Relaxed structures: Fm-3m Ag(100) on P63mc CdS(10-10)

10 cells of Ag(100) on 3 of CdS(10-10), with [001] along [1-210]; the film is strained by +1.6% and −0.6% in the plane and −0.7% along its normal. The learned potential PET-MAD placed the film on the substrate, for up to three pairs of terminations. DFT then relaxed up to 6 Å on each side of the interface, with the rest of the substrate held and the rest of the film rigid, and the same atoms of each slab alone.

The interface (Ag60Cd36S36), relaxed in r2SCAN+rVV10:
132
Lattice="4.1492 0 0 0 20.2823 0 0 0 44.8" pbc="T T F"
S 2.075 4.019 6.572
S 2.075 10.78 6.572
S 2.075 17.541 6.572
Cd 2.078 6.305 7.324
Cd 2.078 13.066 7.324
Cd 2.078 19.826 7.324
Cd 0 3.365 7.813
Cd 0 10.125 7.813
Cd 0 16.886 7.813
S 0.002 0.775 7.961
S 0.002 7.536 7.961
S 0.002 14.296 7.961
S 0 4.176 10.278
S 0 10.937 10.278
S 0 17.698 10.278
Cd 0 6.713 10.38
Cd 0 13.474 10.38
Cd 0 20.235 10.38
S 2.075 0.842 11.505
Cd 2.075 3.383 11.505
S 2.075 7.603 11.505
Cd 2.075 10.144 11.505
S 2.075 14.364 11.505
Cd 2.075 16.905 11.505
Cd 2.075 0.003 13.9
S 2.075 4.223 13.9
Cd 2.075 6.763 13.9
S 2.075 10.984 13.9
Cd 2.075 13.524 13.9
S 2.075 17.744 13.9
S 0 0.842 15.098
Cd 0 3.383 15.098
S 0 7.603 15.098
Cd 0 10.144 15.098
S 0 14.364 15.098
Cd 0 16.905 15.098
Cd 0 0.003 17.493
S 0 4.223 17.493
Cd 0 6.763 17.493
S 0 10.984 17.493
Cd 0 13.524 17.493
S 0 17.744 17.493
S 2.075 0.842 18.691
Cd 2.075 3.383 18.691
S 2.075 7.603 18.691
Cd 2.075 10.144 18.691
S 2.075 14.364 18.691
Cd 2.075 16.905 18.691
Cd 2.075 0.003 21.087
S 2.075 4.223 21.087
Cd 2.075 6.763 21.087
S 2.075 10.984 21.087
Cd 2.075 13.524 21.087
S 2.075 17.744 21.087
Cd 0.001 3.349 22.248
S 4.145 14.373 22.249
S 0.001 0.816 22.293
S 0.001 7.599 22.257
Cd 0.004 10.127 22.257
Cd 4.147 16.916 22.292
S 4.139 4.279 24.607
S 3.823 10.947 24.629
Cd 4.016 13.479 24.61
Cd 4.136 6.829 24.674
S 0.288 17.701 24.685
Cd 0.089 20.244 24.703
Cd 2.059 3.475 25.813
S 1.964 14.261 25.838
S 2.162 0.873 25.861
S 2.043 7.64 25.879
Cd 1.692 10.302 25.972
Cd 2.428 16.857 25.962
Ag 1.115 12.607 28.007
Ag 0.965 0.393 28.121
Ag 3.051 6.48 28.059
Ag 3.102 14.712 28.146
Ag 3.021 18.677 28.147
Ag 3.08 2.49 28.212
Ag 0.968 4.485 28.186
Ag 1.033 8.589 28.182
Ag 3.216 10.641 28.22
Ag 0.921 16.751 28.255
Ag 3.057 4.538 30.148
Ag 0.971 6.543 30.143
Ag 1.08 10.632 30.138
Ag 3.133 12.669 30.143
Ag 0.985 14.63 30.147
Ag 3.099 0.443 30.162
Ag 0.993 2.45 30.175
Ag 3.123 8.543 30.159
Ag 3.042 16.676 30.193
Ag 0.981 18.754 30.204
Ag 1.013 0.468 32.215
Ag 3.076 2.495 32.179
Ag 0.996 4.517 32.178
Ag 3.072 6.542 32.193
Ag 1.026 8.581 32.176
Ag 3.112 10.605 32.163
Ag 1.026 12.625 32.187
Ag 3.073 14.651 32.2
Ag 0.991 16.68 32.184
Ag 3.072 18.714 32.205
Ag 3.083 0.461 34.224
Ag 1.008 2.489 34.224
Ag 3.083 4.517 34.224
Ag 1.008 6.545 34.224
Ag 3.083 8.573 34.224
Ag 1.008 10.602 34.224
Ag 3.083 12.63 34.224
Ag 1.008 14.658 34.224
Ag 3.083 16.686 34.224
Ag 1.008 18.715 34.224
Ag 1.004 0.46 36.259
Ag 3.079 2.488 36.259
Ag 1.004 4.516 36.259
Ag 3.079 6.545 36.259
Ag 1.004 8.573 36.259
Ag 3.079 10.601 36.259
Ag 1.004 12.629 36.259
Ag 3.079 14.657 36.259
Ag 1.004 16.686 36.259
Ag 3.079 18.714 36.259
Ag 3.078 0.461 38.252
Ag 1.004 2.489 38.252
Ag 3.078 4.518 38.252
Ag 1.004 6.546 38.252
Ag 3.078 8.574 38.252
Ag 1.004 10.602 38.252
Ag 3.078 12.63 38.252
Ag 1.004 14.659 38.252
Ag 3.078 16.687 38.252
Ag 1.004 18.715 38.252

The strained slab of Fm-3m Ag(100) alone (Ag60), relaxed in r2SCAN+rVV10:
60
Lattice="4.1492 0 0 0 20.2823 0 0 0 24" pbc="T T F"
Ag 1.003 0.461 6.959
Ag 3.078 2.489 6.959
Ag 1.003 4.518 6.959
Ag 3.078 6.546 6.959
Ag 1.003 8.574 6.959
Ag 3.078 10.602 6.959
Ag 1.003 12.631 6.959
Ag 3.078 14.659 6.959
Ag 1.003 16.687 6.959
Ag 3.078 18.715 6.959
Ag 3.078 0.46 8.953
Ag 1.004 2.488 8.953
Ag 3.078 4.516 8.953
Ag 1.004 6.545 8.953
Ag 3.078 8.573 8.953
Ag 1.004 10.601 8.953
Ag 3.078 12.629 8.953
Ag 1.004 14.658 8.953
Ag 3.078 16.686 8.953
Ag 1.004 18.714 8.953
Ag 1.005 0.46 10.988
Ag 3.08 2.488 10.988
Ag 1.005 4.516 10.988
Ag 3.08 6.544 10.988
Ag 1.005 8.573 10.988
Ag 3.08 10.601 10.988
Ag 1.005 12.629 10.988
Ag 3.08 14.657 10.988
Ag 1.005 16.686 10.988
Ag 3.08 18.714 10.988
Ag 3.081 0.459 13.013
Ag 1.007 2.487 13.013
Ag 3.081 4.516 13.013
Ag 1.007 6.544 13.013
Ag 3.081 8.572 13.013
Ag 1.007 10.6 13.013
Ag 3.081 12.629 13.013
Ag 1.007 14.657 13.013
Ag 3.081 16.685 13.013
Ag 1.007 18.713 13.013
Ag 1.003 0.459 15.048
Ag 3.078 2.487 15.048
Ag 1.003 4.515 15.048
Ag 3.078 6.543 15.048
Ag 1.003 8.571 15.048
Ag 3.078 10.6 15.048
Ag 1.003 12.628 15.048
Ag 3.078 14.656 15.048
Ag 1.003 16.684 15.048
Ag 3.078 18.712 15.048
Ag 3.077 0.46 17.041
Ag 1.003 2.488 17.041
Ag 3.077 4.516 17.041
Ag 1.003 6.544 17.041
Ag 3.077 8.573 17.041
Ag 1.003 10.601 17.041
Ag 3.077 12.629 17.041
Ag 1.003 14.657 17.041
Ag 3.077 16.686 17.041
Ag 1.003 18.714 17.041
